Relaxed surfaces of Y2IrAlW2O12 (P21)

Miller indices refer to the conventional cell with roughly a = 5.1 Å, b = 7.3 Å, c = 11.0 Å, beta = 91.3°. A slab's termination, or an adsorbate's site, needn't be the most stable one. Unless it was free, the lattice is the bulk crystal's, which may come from another functional.

A (103) slab with H2O added as an adsorbate (Al6H2Ir6O73W12Y12), relaxed in r2SCAN with the first 34 atoms held:
111
Lattice="7.3119 0 0 0 19.0593 0 0 0 24.1285" pbc="T T F"
O 0.697 2.545 6.416
O 6.487 10.636 6.391
O 3.76 5.336 6.937
O 1.969 17.239 6.94
O 6.989 5.422 6.99
Y 1.599 4.434 7.303
O 5.339 7.501 7.306
O 0.212 14.963 7.308
O 4.094 18.811 7.321
O 7.131 18.929 7.251
O 3.475 15.136 7.377
Ir 0.072 16.944 7.455
O 5.506 2.088 7.634
O 1.748 6.736 7.557
O 1.667 11.167 7.641
Al 7.184 7.061 7.713
Y 1.818 13.531 7.674
W 3.59 17.086 7.695
W 0.106 1.526 7.784
W 3.665 7.001 7.842
O 5.45 16.584 7.753
W 7.093 10.558 7.986
Al 3.855 1.369 8.139
O 1.979 1.096 8.23
Y 5.503 4.297 8.19
Y 5.524 14.401 8.229
O 0.299 8.787 8.283
O 6.925 12.549 8.319
O 3.172 8.724 8.422
Ir 3.521 10.697 8.354
O 3.918 12.714 8.484
O 3.415 3.233 8.746
O 0.318 3.441 8.813
O 5.429 10.282 8.883
O 0.494 17.371 9.347
O 4.046 6.182 9.389
O 6.773 6.39 9.395
O 3.209 17.25 9.439
O 7.092 1.163 9.756
O 4.028 1.031 9.896
O 1.846 13.302 9.855
O 0.286 10.82 10.202
O 4.122 14.769 10.224
Y 1.88 0.097 10.282
O 5.489 3.392 10.348
O 3.337 10.986 10.293
Ir 7.281 12.828 10.298
O 6.864 14.797 10.251
Y 1.833 9.185 10.442
Al 0.058 2.882 10.532
W 3.612 13.034 10.508
W 3.653 2.932 10.679
O 1.857 2.341 10.841
O 1.715 6.894 10.81
O 5.38 12.455 10.835
O 5.516 17.007 10.783
W 7.311 16.413 10.947
W 7.248 6.312 11.134
Al 3.717 16.465 11.095
Y 5.497 10.16 11.173
Y 5.536 0.192 11.341
Ir 3.623 6.519 11.332
O 6.999 8.371 11.327
O 1.835 15.956 11.28
O 3.213 4.55 11.379
O 0.459 4.578 11.406
O 3.932 8.531 11.433
O 0.374 18.316 11.728
O 5.498 6.063 11.794
O 3.436 18.181 11.867
O 6.861 2.096 12.187
O 3.116 12.968 12.24
O 0.393 13.177 12.237
O 4.144 1.953 12.267
O 1.794 9.083 12.77
O 3.976 15.908 12.814
O 7.072 16.116 12.882
O 0.261 6.644 13.159
O 6.837 10.639 13.189
O 3.28 6.794 13.305
Ir 7.197 8.667 13.259
O 3.953 10.579 13.345
Y 1.866 4.95 13.386
Y 1.848 15.062 13.44
O 5.639 18.252 13.395
Al 0.199 17.988 13.491
W 3.471 8.795 13.611
O 1.792 2.759 13.838
W 0.01 12.358 13.784
W 3.764 17.827 13.838
W 7.247 2.267 13.93
O 5.336 8.233 13.886
Al 3.525 12.299 13.914
Y 5.469 5.82 14.047
O 1.851 17.267 13.994
O 5.409 12.618 14.076
Ir 3.725 2.417 14.153
O 0.433 0.541 14.32
O 7.145 4.211 14.271
O 1.682 11.852 14.329
Y 5.257 14.924 14.325
O 3.48 0.429 14.356
O 3.831 4.375 14.379
O 3.336 13.934 14.642
O 5.619 2.127 14.676
O 0.108 14.022 14.691
O 4.355 16.81 15.21
O 2.981 8.621 15.266
H 4.096 7.453 16.003
O 4.683 6.673 16.159
H 4.164 6.062 16.689

A (103) slab with H2O added as an adsorbate (Al6H2Ir6O73W12Y12), relaxed in r2SCAN with the first 34 atoms held:
111
Lattice="7.3119 0 0 0 19.0593 0 0 0 24.1285" pbc="T T F"
O 0.697 2.545 6.416
O 6.487 10.636 6.391
O 3.76 5.336 6.937
O 1.969 17.239 6.94
O 6.989 5.422 6.99
Y 1.599 4.434 7.303
O 5.339 7.501 7.306
O 0.212 14.963 7.308
O 4.094 18.811 7.321
O 7.131 18.929 7.251
O 3.475 15.136 7.377
Ir 0.072 16.944 7.455
O 5.506 2.088 7.634
O 1.748 6.736 7.557
O 1.667 11.167 7.641
Al 7.184 7.061 7.713
Y 1.818 13.531 7.674
W 3.59 17.086 7.695
W 0.106 1.526 7.784
W 3.665 7.001 7.842
O 5.45 16.584 7.753
W 7.093 10.558 7.986
Al 3.855 1.369 8.139
O 1.979 1.096 8.23
Y 5.503 4.297 8.19
Y 5.524 14.401 8.229
O 0.299 8.787 8.283
O 6.925 12.549 8.319
O 3.172 8.724 8.422
Ir 3.521 10.697 8.354
O 3.918 12.714 8.484
O 3.415 3.233 8.746
O 0.318 3.441 8.813
O 5.429 10.282 8.883
O 0.49 17.368 9.347
O 4.052 6.182 9.386
O 6.78 6.384 9.385
O 3.209 17.254 9.442
O 7.09 1.161 9.765
O 4.025 1.026 9.901
O 1.846 13.305 9.856
O 0.285 10.821 10.203
O 4.122 14.769 10.226
Y 1.878 0.108 10.286
O 5.497 3.391 10.343
O 3.336 10.989 10.291
Ir 7.281 12.827 10.297
O 6.866 14.797 10.263
Y 1.837 9.191 10.445
Al 0.062 2.881 10.532
W 3.614 13.031 10.507
W 3.661 2.939 10.7
O 1.725 6.894 10.779
O 5.381 12.452 10.835
O 5.511 17.016 10.793
O 1.855 2.334 10.857
W 7.307 16.42 10.945
W 7.276 6.307 11.116
Al 3.713 16.469 11.097
Y 5.493 10.147 11.181
Ir 3.624 6.529 11.318
O 7 8.359 11.332
O 1.832 15.963 11.284
Y 5.522 0.208 11.355
O 0.465 4.568 11.403
O 3.201 4.562 11.362
O 3.943 8.536 11.424
O 5.503 6.054 11.748
O 0.369 18.313 11.735
O 3.436 18.191 11.901
O 6.851 2.09 12.219
O 3.118 12.952 12.238
O 0.394 13.154 12.239
O 4.151 2.054 12.286
O 1.777 9.053 12.746
O 3.977 15.896 12.811
O 7.067 16.108 12.892
O 0.273 6.613 13.137
O 6.836 10.605 13.206
O 3.265 6.788 13.302
Ir 7.182 8.63 13.274
O 3.959 10.548 13.343
Y 1.901 4.907 13.381
Y 1.847 15.031 13.432
O 5.63 18.248 13.413
Al 0.204 17.959 13.491
W 3.443 8.774 13.64
W 0.016 12.324 13.782
O 1.804 2.706 13.917
Y 5.475 5.791 13.921
Al 3.53 12.268 13.909
W 3.776 17.785 13.861
W 7.257 2.245 13.956
O 5.326 8.165 13.982
O 1.858 17.236 14.008
O 5.411 12.591 14.069
O 7.145 4.182 14.244
O 3.908 4.353 14.214
O 0.44 0.506 14.325
Ir 3.749 2.331 14.272
O 1.689 11.827 14.32
Y 5.271 14.88 14.298
O 3.488 0.359 14.495
O 3.339 13.908 14.632
O 0.112 13.99 14.693
O 5.676 2.076 14.846
O 2.842 8.7 15.24
O 4.368 16.75 15.215
O 3.512 2.388 16.358
H 3.124 1.516 16.532
H 4.455 2.292 16.585

A (103) slab with H2O added as an adsorbate (Al6H2Ir6O73W12Y12), relaxed in r2SCAN with the first 34 atoms held:
111
Lattice="7.3119 0 0 0 19.0593 0 0 0 24.1285" pbc="T T F"
O 0.697 2.545 6.416
O 6.487 10.636 6.391
O 3.76 5.336 6.937
O 1.969 17.239 6.94
O 6.989 5.422 6.99
Y 1.599 4.434 7.303
O 5.339 7.501 7.306
O 0.212 14.963 7.308
O 4.094 18.811 7.321
O 7.131 18.929 7.251
O 3.475 15.136 7.377
Ir 0.072 16.944 7.455
O 5.506 2.088 7.634
O 1.748 6.736 7.557
O 1.667 11.167 7.641
Al 7.184 7.061 7.713
Y 1.818 13.531 7.674
W 3.59 17.086 7.695
W 0.106 1.526 7.784
W 3.665 7.001 7.842
O 5.45 16.584 7.753
W 7.093 10.558 7.986
Al 3.855 1.369 8.139
O 1.979 1.096 8.23
Y 5.503 4.297 8.19
Y 5.524 14.401 8.229
O 0.299 8.787 8.283
O 6.925 12.549 8.319
O 3.172 8.724 8.422
Ir 3.521 10.697 8.354
O 3.918 12.714 8.484
O 3.415 3.233 8.746
O 0.318 3.441 8.813
O 5.429 10.282 8.883
O 0.494 17.371 9.346
O 4.045 6.187 9.392
O 6.766 6.372 9.381
O 3.209 17.25 9.439
O 7.094 1.167 9.758
O 4.027 1.032 9.9
O 1.848 13.3 9.855
O 0.283 10.82 10.208
O 4.124 14.763 10.226
Y 1.877 0.102 10.284
O 5.489 3.39 10.349
O 3.337 10.981 10.293
Ir 7.282 12.827 10.297
O 6.866 14.795 10.252
Al 0.062 2.899 10.537
Y 1.817 9.191 10.452
W 3.616 13.026 10.506
W 3.655 2.937 10.68
O 1.858 2.344 10.848
O 1.719 6.905 10.803
O 5.382 12.448 10.836
O 5.516 17.008 10.783
W 7.311 16.413 10.944
W 7.25 6.355 11.116
Al 3.717 16.464 11.094
Y 5.513 10.14 11.18
Y 5.538 0.196 11.342
Ir 3.619 6.52 11.332
O 6.947 8.346 11.321
O 1.835 15.954 11.279
O 0.455 4.602 11.401
O 3.207 4.555 11.366
O 3.928 8.532 11.447
O 0.374 18.312 11.729
O 5.494 6.027 11.785
O 3.437 18.182 11.872
O 6.866 2.095 12.189
O 3.116 12.955 12.238
O 0.397 13.165 12.234
O 4.149 1.973 12.279
O 1.795 9.062 12.747
O 3.976 15.903 12.811
O 7.071 16.112 12.883
O 0.27 6.618 13.17
O 6.852 10.617 13.237
O 3.256 6.791 13.312
Ir 7.226 8.636 13.318
O 3.967 10.561 13.337
Y 1.854 4.939 13.377
Y 1.851 15.054 13.435
O 5.636 18.249 13.396
Al 0.2 17.976 13.49
W 3.486 8.78 13.613
W 0.016 12.348 13.782
W 3.765 17.82 13.841
W 7.243 2.253 13.935
O 1.79 2.755 13.875
O 5.302 8.185 13.919
Al 3.53 12.289 13.907
Y 5.484 5.8 13.956
O 1.852 17.255 13.994
O 5.413 12.608 14.075
Ir 3.724 2.399 14.17
O 0.436 0.527 14.314
O 7.126 4.197 14.259
O 3.865 4.379 14.307
O 1.688 11.839 14.341
Y 5.263 14.917 14.316
O 3.473 0.415 14.378
O 3.341 13.924 14.636
O 5.619 2.097 14.684
O 0.112 14.011 14.694
O 2.848 8.72 15.237
O 4.358 16.797 15.208
O 0.321 8.768 15.367
H 1.333 8.813 15.449
H 7.275 9.587 15.729

A (103) slab with NH3 added as an adsorbate (Al6H3Ir6NO72W12Y12), relaxed in r2SCAN with the first 34 atoms held:
112
Lattice="7.3119 0 0 0 19.0593 0 0 0 24.1285" pbc="T T F"
O 0.697 2.545 6.416
O 6.487 10.636 6.391
O 3.76 5.336 6.937
O 1.969 17.239 6.94
O 6.989 5.422 6.99
Y 1.599 4.434 7.303
O 5.339 7.501 7.306
O 0.212 14.963 7.308
O 4.094 18.811 7.321
O 7.131 18.929 7.251
O 3.475 15.136 7.377
Ir 0.072 16.944 7.455
O 5.506 2.088 7.634
O 1.748 6.736 7.557
O 1.667 11.167 7.641
Al 7.184 7.061 7.713
Y 1.818 13.531 7.674
W 3.59 17.086 7.695
W 0.106 1.526 7.784
W 3.665 7.001 7.842
O 5.45 16.584 7.753
W 7.093 10.558 7.986
Al 3.855 1.369 8.139
O 1.979 1.096 8.23
Y 5.503 4.297 8.19
Y 5.524 14.401 8.229
O 0.299 8.787 8.283
O 6.925 12.549 8.319
O 3.172 8.724 8.422
Ir 3.521 10.697 8.354
O 3.918 12.714 8.484
O 3.415 3.233 8.746
O 0.318 3.441 8.813
O 5.429 10.282 8.883
O 0.488 17.377 9.347
O 4.049 6.187 9.39
O 6.774 6.361 9.379
O 3.204 17.25 9.439
O 7.093 1.171 9.759
O 4.024 1.031 9.898
O 1.849 13.303 9.856
O 0.289 10.823 10.206
O 4.119 14.762 10.233
O 6.861 14.799 10.249
Y 1.872 0.106 10.282
O 3.337 10.98 10.293
Ir 7.283 12.83 10.296
O 5.487 3.39 10.351
Al 0.061 2.909 10.539
Y 1.823 9.191 10.476
W 3.615 13.022 10.51
W 3.652 2.938 10.679
O 1.855 2.349 10.847
O 1.727 6.906 10.816
O 5.384 12.449 10.833
O 5.508 17.01 10.783
W 7.302 16.418 10.942
W 7.251 6.374 11.114
Al 3.709 16.465 11.092
Y 5.519 10.131 11.168
Y 5.534 0.203 11.339
Ir 3.623 6.521 11.332
O 6.956 8.339 11.307
O 1.826 15.958 11.278
O 0.454 4.612 11.409
O 3.209 4.555 11.369
O 3.938 8.533 11.459
O 0.366 18.317 11.728
O 5.499 6.025 11.774
O 3.428 18.182 11.87
O 6.86 2.098 12.189
O 3.115 12.931 12.244
O 0.403 13.188 12.229
O 4.142 1.962 12.275
O 1.799 9.074 12.785
O 3.965 15.904 12.811
O 7.061 16.12 12.881
O 0.261 6.63 13.197
O 6.834 10.644 13.197
O 3.256 6.777 13.306
Ir 7.215 8.662 13.341
Y 1.834 4.944 13.375
O 3.95 10.554 13.436
Y 1.836 15.066 13.432
O 5.625 18.251 13.394
Al 0.189 17.982 13.489
W 3.477 8.764 13.657
W 7.305 12.372 13.769
W 3.754 17.828 13.835
W 7.232 2.255 13.936
O 1.775 2.756 13.867
Y 5.463 5.783 13.931
Al 3.511 12.287 13.927
O 5.31 8.15 13.951
O 1.841 17.262 13.993
O 5.401 12.623 14.079
Ir 3.708 2.407 14.163
O 0.422 0.528 14.321
O 7.114 4.196 14.269
O 3.835 4.375 14.34
Y 5.245 14.93 14.317
O 3.461 0.422 14.369
O 1.646 11.839 14.372
O 3.32 13.924 14.639
O 5.603 2.102 14.676
O 0.095 14.034 14.684
O 4.343 16.805 15.207
O 2.919 8.602 15.287
N 0.237 9.016 15.337
H 0.4 10.016 15.456
H 1.105 8.574 15.659
H 6.75 8.756 15.909

A (103) slab with NH3 added as an adsorbate (Al6H3Ir6NO72W12Y12), relaxed in r2SCAN with the first 34 atoms held:
112
Lattice="7.3119 0 0 0 19.0593 0 0 0 24.1285" pbc="T T F"
O 0.697 2.545 6.416
O 6.487 10.636 6.391
O 3.76 5.336 6.937
O 1.969 17.239 6.94
O 6.989 5.422 6.99
Y 1.599 4.434 7.303
O 5.339 7.501 7.306
O 0.212 14.963 7.308
O 4.094 18.811 7.321
O 7.131 18.929 7.251
O 3.475 15.136 7.377
Ir 0.072 16.944 7.455
O 5.506 2.088 7.634
O 1.748 6.736 7.557
O 1.667 11.167 7.641
Al 7.184 7.061 7.713
Y 1.818 13.531 7.674
W 3.59 17.086 7.695
W 0.106 1.526 7.784
W 3.665 7.001 7.842
O 5.45 16.584 7.753
W 7.093 10.558 7.986
Al 3.855 1.369 8.139
O 1.979 1.096 8.23
Y 5.503 4.297 8.19
Y 5.524 14.401 8.229
O 0.299 8.787 8.283
O 6.925 12.549 8.319
O 3.172 8.724 8.422
Ir 3.521 10.697 8.354
O 3.918 12.714 8.484
O 3.415 3.233 8.746
O 0.318 3.441 8.813
O 5.429 10.282 8.883
O 0.493 17.372 9.347
O 4.043 6.185 9.391
O 6.777 6.386 9.391
O 3.208 17.251 9.439
O 7.092 1.163 9.757
O 4.027 1.03 9.896
O 1.845 13.303 9.855
O 0.284 10.819 10.201
O 4.122 14.768 10.224
Y 1.878 0.097 10.281
O 5.489 3.391 10.349
O 3.336 10.987 10.293
Ir 7.28 12.827 10.298
O 6.863 14.797 10.253
Y 1.832 9.185 10.443
Al 0.059 2.884 10.532
W 3.611 13.032 10.508
W 3.652 2.934 10.678
O 1.857 2.341 10.841
O 1.717 6.893 10.809
O 5.379 12.454 10.837
O 5.515 17.008 10.782
W 7.309 16.413 10.946
W 7.251 6.311 11.131
Al 3.716 16.465 11.093
Y 5.493 10.154 11.176
Y 5.537 0.194 11.34
Ir 3.623 6.52 11.335
O 7.001 8.368 11.326
O 1.834 15.956 11.279
O 3.214 4.55 11.378
O 0.46 4.575 11.41
O 3.931 8.531 11.427
O 0.374 18.316 11.729
O 5.501 6.071 11.779
O 3.436 18.181 11.868
O 6.861 2.093 12.188
O 3.114 12.968 12.24
O 0.39 13.173 12.238
O 4.146 1.955 12.269
O 1.787 9.076 12.758
O 3.974 15.907 12.813
O 7.069 16.114 12.881
O 0.263 6.639 13.158
O 6.837 10.635 13.192
O 3.28 6.795 13.311
Ir 7.192 8.663 13.26
Y 1.867 4.951 13.388
O 3.943 10.575 13.351
Y 1.846 15.055 13.431
O 5.637 18.251 13.396
Al 0.198 17.984 13.49
W 3.459 8.792 13.627
O 1.794 2.754 13.839
W 0.005 12.354 13.784
W 3.762 17.823 13.837
W 7.248 2.261 13.931
O 5.328 8.242 13.909
Al 3.519 12.294 13.914
Y 5.48 5.8 14.035
O 1.849 17.262 13.994
O 5.407 12.611 14.084
Ir 3.725 2.409 14.156
O 0.433 0.536 14.323
O 7.15 4.205 14.275
O 1.676 11.852 14.334
Y 5.257 14.921 14.318
O 3.478 0.424 14.359
O 3.838 4.375 14.361
O 3.334 13.932 14.64
O 5.621 2.122 14.682
O 0.105 14.023 14.688
O 4.354 16.806 15.21
O 2.922 8.642 15.259
H 4.295 7.324 16.209
N 5.089 6.69 16.336
H 5.834 7.262 16.721
H 4.831 6.014 17.046

A (103) slab with NH3 added as an adsorbate (Al6H3Ir6NO72W12Y12), relaxed in r2SCAN with the first 34 atoms held:
112
Lattice="7.3119 0 0 0 19.0593 0 0 0 24.1285" pbc="T T F"
O 0.697 2.545 6.416
O 6.487 10.636 6.391
O 3.76 5.336 6.937
O 1.969 17.239 6.94
O 6.989 5.422 6.99
Y 1.599 4.434 7.303
O 5.339 7.501 7.306
O 0.212 14.963 7.308
O 4.094 18.811 7.321
O 7.131 18.929 7.251
O 3.475 15.136 7.377
Ir 0.072 16.944 7.455
O 5.506 2.088 7.634
O 1.748 6.736 7.557
O 1.667 11.167 7.641
Al 7.184 7.061 7.713
Y 1.818 13.531 7.674
W 3.59 17.086 7.695
W 0.106 1.526 7.784
W 3.665 7.001 7.842
O 5.45 16.584 7.753
W 7.093 10.558 7.986
Al 3.855 1.369 8.139
O 1.979 1.096 8.23
Y 5.503 4.297 8.19
Y 5.524 14.401 8.229
O 0.299 8.787 8.283
O 6.925 12.549 8.319
O 3.172 8.724 8.422
Ir 3.521 10.697 8.354
O 3.918 12.714 8.484
O 3.415 3.233 8.746
O 0.318 3.441 8.813
O 5.429 10.282 8.883
O 0.495 17.378 9.345
O 4.048 6.175 9.388
O 6.773 6.384 9.385
O 3.209 17.253 9.439
O 7.092 1.164 9.757
O 4.029 1.034 9.899
O 1.859 13.307 9.862
O 0.289 10.823 10.199
O 4.12 14.763 10.249
O 6.87 14.8 10.245
Y 1.88 0.093 10.28
O 5.49 3.391 10.349
O 3.339 10.986 10.293
Ir 7.29 12.833 10.29
Y 1.831 9.197 10.422
Al 0.061 2.881 10.53
W 3.611 13.024 10.557
W 3.655 2.93 10.68
O 1.859 2.338 10.845
O 1.725 6.893 10.787
O 5.391 12.458 10.832
O 5.517 17.012 10.778
W 0.002 16.415 10.942
W 7.271 6.315 11.114
Al 3.719 16.465 11.087
Y 5.49 10.165 11.176
Y 5.537 0.19 11.342
Ir 3.624 6.513 11.324
O 6.992 8.359 11.322
O 1.835 15.964 11.274
O 3.205 4.546 11.378
O 0.466 4.579 11.402
O 3.94 8.518 11.417
O 0.375 18.32 11.727
O 5.503 6.04 11.765
O 3.438 18.19 11.867
O 6.865 2.098 12.191
O 0.426 13.198 12.216
O 4.151 1.976 12.281
O 3.156 12.925 12.289
O 1.77 9.071 12.73
O 3.973 15.921 12.806
O 7.072 16.119 12.877
O 0.262 6.636 13.141
O 6.824 10.634 13.174
O 3.269 6.799 13.305
Ir 7.172 8.654 13.259
O 3.991 10.534 13.28
Y 1.866 4.944 13.392
Y 1.862 15.042 13.428
O 5.637 18.256 13.394
Al 0.199 17.98 13.486
W 3.441 8.795 13.589
W 0.004 12.364 13.747
W 3.758 17.827 13.838
W 7.246 2.261 13.934
O 1.793 2.763 13.874
Y 5.474 5.809 13.941
O 5.331 8.168 13.979
O 5.427 12.638 14.042
O 1.852 17.262 13.994
Al 3.557 12.237 14.102
Ir 3.728 2.409 14.172
O 0.436 0.536 14.313
O 7.133 4.214 14.254
O 3.859 4.39 14.334
O 1.637 11.833 14.334
Y 5.264 14.934 14.282
O 3.476 0.426 14.374
O 5.625 2.115 14.692
O 0.117 14.019 14.679
O 3.342 13.968 14.655
O 2.867 8.781 15.217
O 4.364 16.811 15.203
H 3.285 10.55 16.037
N 3.722 11.47 15.972
H 4.676 11.387 16.302
H 3.231 12.108 16.588

A (103) slab with NH3 added as an adsorbate (Al6H3Ir6NO72W12Y12), relaxed in r2SCAN with the first 34 atoms held:
112
Lattice="7.3119 0 0 0 19.0593 0 0 0 24.1285" pbc="T T F"
O 0.697 2.545 6.416
O 6.487 10.636 6.391
O 3.76 5.336 6.937
O 1.969 17.239 6.94
O 6.989 5.422 6.99
Y 1.599 4.434 7.303
O 5.339 7.501 7.306
O 0.212 14.963 7.308
O 4.094 18.811 7.321
O 7.131 18.929 7.251
O 3.475 15.136 7.377
Ir 0.072 16.944 7.455
O 5.506 2.088 7.634
O 1.748 6.736 7.557
O 1.667 11.167 7.641
Al 7.184 7.061 7.713
Y 1.818 13.531 7.674
W 3.59 17.086 7.695
W 0.106 1.526 7.784
W 3.665 7.001 7.842
O 5.45 16.584 7.753
W 7.093 10.558 7.986
Al 3.855 1.369 8.139
O 1.979 1.096 8.23
Y 5.503 4.297 8.19
Y 5.524 14.401 8.229
O 0.299 8.787 8.283
O 6.925 12.549 8.319
O 3.172 8.724 8.422
Ir 3.521 10.697 8.354
O 3.918 12.714 8.484
O 3.415 3.233 8.746
O 0.318 3.441 8.813
O 5.429 10.282 8.883
O 0.492 17.373 9.346
O 4.046 6.187 9.392
O 6.773 6.363 9.378
O 3.207 17.25 9.439
O 7.094 1.17 9.759
O 4.025 1.032 9.899
O 1.849 13.302 9.856
O 0.286 10.821 10.211
O 4.124 14.762 10.229
O 6.866 14.798 10.249
Y 1.876 0.106 10.284
O 3.338 10.981 10.293
Ir 7.283 12.829 10.295
O 5.488 3.39 10.351
Al 0.063 2.908 10.54
Y 1.821 9.195 10.474
W 3.617 13.023 10.507
W 3.654 2.939 10.679
O 1.857 2.347 10.849
O 1.724 6.91 10.813
O 5.384 12.445 10.834
O 5.513 17.008 10.783
W 7.309 16.416 10.943
W 7.25 6.374 11.114
Al 3.714 16.464 11.093
Y 5.514 10.131 11.177
Y 5.535 0.199 11.34
Ir 3.619 6.522 11.332
O 6.956 8.34 11.311
O 1.832 15.955 11.278
O 0.453 4.612 11.407
O 3.206 4.556 11.366
O 3.93 8.533 11.453
O 0.371 18.314 11.729
O 5.495 6.024 11.767
O 3.433 18.181 11.871
O 6.863 2.096 12.19
O 3.119 12.941 12.239
O 0.402 13.18 12.229
O 4.146 1.97 12.278
O 1.795 9.073 12.787
O 3.972 15.902 12.811
O 7.068 16.115 12.884
O 0.258 6.623 13.192
O 6.842 10.633 13.216
O 3.246 6.786 13.309
Ir 7.216 8.654 13.347
Y 1.833 4.941 13.374
O 3.969 10.552 13.382
Y 1.846 15.06 13.435
O 5.631 18.248 13.395
Al 0.195 17.976 13.489
W 3.479 8.769 13.644
W 0.01 12.362 13.772
W 3.761 17.822 13.838
W 7.233 2.248 13.938
O 1.777 2.753 13.872
Y 5.462 5.776 13.923
O 5.308 8.141 13.94
Al 3.527 12.285 13.913
O 1.848 17.257 13.994
O 5.41 12.616 14.077
Ir 3.708 2.401 14.167
O 0.427 0.523 14.323
O 7.114 4.188 14.273
O 3.836 4.377 14.323
O 1.673 11.84 14.345
Y 5.254 14.921 14.317
O 3.466 0.416 14.372
O 3.333 13.922 14.637
O 5.604 2.093 14.675
O 0.109 14.019 14.694
O 4.351 16.798 15.208
O 2.923 8.672 15.283
N 0.214 8.975 15.356
H 1.209 8.831 15.592
H 7.301 9.943 15.569
H 6.927 8.402 15.944

A (103) slab with NH3 added as an adsorbate (Al6H3Ir6NO72W12Y12), relaxed in r2SCAN with the first 34 atoms held:
112
Lattice="7.3119 0 0 0 19.0593 0 0 0 24.1285" pbc="T T F"
O 0.697 2.545 6.416
O 6.487 10.636 6.391
O 3.76 5.336 6.937
O 1.969 17.239 6.94
O 6.989 5.422 6.99
Y 1.599 4.434 7.303
O 5.339 7.501 7.306
O 0.212 14.963 7.308
O 4.094 18.811 7.321
O 7.131 18.929 7.251
O 3.475 15.136 7.377
Ir 0.072 16.944 7.455
O 5.506 2.088 7.634
O 1.748 6.736 7.557
O 1.667 11.167 7.641
Al 7.184 7.061 7.713
Y 1.818 13.531 7.674
W 3.59 17.086 7.695
W 0.106 1.526 7.784
W 3.665 7.001 7.842
O 5.45 16.584 7.753
W 7.093 10.558 7.986
Al 3.855 1.369 8.139
O 1.979 1.096 8.23
Y 5.503 4.297 8.19
Y 5.524 14.401 8.229
O 0.299 8.787 8.283
O 6.925 12.549 8.319
O 3.172 8.724 8.422
Ir 3.521 10.697 8.354
O 3.918 12.714 8.484
O 3.415 3.233 8.746
O 0.318 3.441 8.813
O 5.429 10.282 8.883
O 0.489 17.375 9.346
O 4.049 6.186 9.39
O 6.774 6.361 9.378
O 3.205 17.25 9.439
O 7.094 1.17 9.759
O 4.024 1.031 9.899
O 1.848 13.302 9.856
O 0.287 10.822 10.206
O 4.12 14.761 10.234
O 6.862 14.799 10.249
Y 1.874 0.106 10.284
O 3.338 10.98 10.294
Ir 7.282 12.83 10.296
O 5.488 3.389 10.35
Al 0.062 2.908 10.539
Y 1.822 9.193 10.471
W 3.615 13.021 10.51
W 3.654 2.939 10.679
O 1.856 2.348 10.849
O 1.726 6.909 10.812
O 5.383 12.448 10.837
O 5.509 17.01 10.783
W 7.304 16.417 10.942
W 7.251 6.373 11.114
Al 3.711 16.465 11.093
Y 5.516 10.13 11.171
Y 5.535 0.202 11.34
Ir 3.623 6.522 11.33
O 6.953 8.338 11.304
O 1.828 15.957 11.278
O 0.456 4.612 11.408
O 3.209 4.557 11.365
O 3.935 8.534 11.458
O 0.368 18.316 11.728
O 5.498 6.022 11.773
O 3.43 18.182 11.871
O 6.862 2.099 12.19
O 3.112 12.93 12.242
O 0.402 13.186 12.231
O 4.145 1.97 12.278
O 1.799 9.081 12.781
O 3.967 15.903 12.812
O 7.063 16.118 12.882
O 0.265 6.631 13.191
O 6.84 10.643 13.193
O 3.254 6.784 13.304
Ir 7.22 8.664 13.335
Y 1.838 4.943 13.371
O 3.953 10.555 13.419
Y 1.839 15.065 13.431
O 5.627 18.252 13.396
Al 0.191 17.98 13.489
W 3.478 8.766 13.652
W 7.305 12.369 13.772
W 3.757 17.827 13.838
W 7.235 2.255 13.937
O 1.779 2.757 13.872
Y 5.469 5.788 13.931
O 5.314 8.157 13.946
Al 3.513 12.285 13.92
O 1.844 17.261 13.993
O 5.402 12.62 14.077
Ir 3.712 2.405 14.167
O 0.426 0.528 14.32
O 7.117 4.198 14.27
O 3.842 4.38 14.324
Y 5.244 14.927 14.319
O 3.463 0.421 14.374
O 1.645 11.833 14.374
O 3.321 13.921 14.638
O 5.607 2.1 14.679
O 0.098 14.03 14.686
O 4.345 16.802 15.209
O 2.918 8.622 15.282
N 0.254 9.026 15.329
H 0.536 10.003 15.424
H 1.065 8.513 15.684
H 6.732 8.869 15.888
